Relaxed point defects in Sr2NdRuO6 (C2/m)

Each is one defect in a periodic cell, named by the atoms that it adds and removes. Nearby atoms may have rearranged, and its site needn't be the most stable one. Unless it was free, the lattice is the bulk crystal's, which may come from another functional.

One O vacancy (Nd8O47Ru8Sr16, net moment 1.1 μB), relaxed in r2SCAN:
79
Lattice="-10.0444 -5.8574 0.0028 10.048 -5.8636 0.002 -16.7475 -5.8593 9.8218" pbc="T T T"
Nd -5.016 -8.786 0.011
Nd -0.011 -5.847 0.009
Nd -5.001 -2.935 0.004
O -2.874 -8.909 0.905
O 2.133 -5.799 0.914
O -2.862 -3.09 0.899
Sr -3.388 -11.484 1.313
Sr 1.662 -8.821 1.302
Sr -3.344 -5.66 1.298
Sr 1.659 -3.232 1.308
O -10.485 -7.627 1.427
O -5.568 -6.975 1.382
O 4.548 -7.036 1.445
O -0.491 -7.583 1.459
O -5.829 -4.285 1.73
O -0.659 -10.326 1.752
O -5.733 -10.15 1.758
O -0.692 -4.5 1.79
Ru -6.691 -11.721 2.468
Ru -1.674 -8.778 2.462
Ru -6.719 -5.851 2.492
Ru -1.668 -2.936 2.454
O -7.763 -7.401 3.057
O -12.68 -7.215 3.116
O -2.691 -7.242 3.149
O 2.387 -7.419 3.191
O -8.015 -4.674 3.334
O -7.888 -10.548 3.478
O -2.866 -9.968 3.462
O -2.895 -4.09 3.467
Sr -15.075 -8.559 3.596
Sr -5.004 -8.59 3.626
Sr -10.102 -6.083 3.607
Sr 0.016 -6.072 3.625
O -5.481 -11.835 4.01
O -10.524 -8.66 4.019
O -0.481 -8.634 4.021
O -5.512 -6.026 4.137
Nd -13.4 -11.711 4.917
Nd -3.348 -11.726 4.881
Nd -8.368 -8.772 4.898
Nd -8.381 -2.952 4.901
O -11.269 -11.601 5.846
O -16.297 -8.914 5.844
O -6.254 -8.931 5.856
O -11.293 -5.727 5.85
Sr -6.696 -11.504 6.231
Sr -11.713 -9.024 6.239
Sr -1.675 -9.004 6.245
O -13.863 -13.493 6.343
O -8.846 -12.882 6.331
Sr -16.728 -11.495 6.319
O -13.854 -7.637 6.314
O -8.847 -7.006 6.315
O -9.075 -10.148 6.65
O -14.107 -10.354 6.705
O -4.051 -10.358 6.652
O -19.123 -10.154 6.668
Ru -15.048 -14.656 7.38
Ru -10.044 -11.721 7.356
Ru -15.06 -8.78 7.379
Ru -10.037 -5.865 7.361
O -10.982 -13.294 8.086
O -16.013 -13.103 8.107
O -11.009 -7.44 8.055
O -15.977 -7.182 8.091
Sr -13.293 -6.129 8.34
O -21.267 -10.573 8.418
O -11.219 -10.572 8.421
O -16.259 -9.919 8.442
Sr -18.403 -14.436 8.489
Sr -13.37 -11.958 8.507
O -6.158 -9.968 8.469
Sr -18.421 -8.575 8.487
O -13.819 -14.535 8.909
O -18.861 -11.864 8.899
O -8.787 -11.842 8.935
O -13.844 -8.625 8.921
Nd -6.784 -11.717 9.81
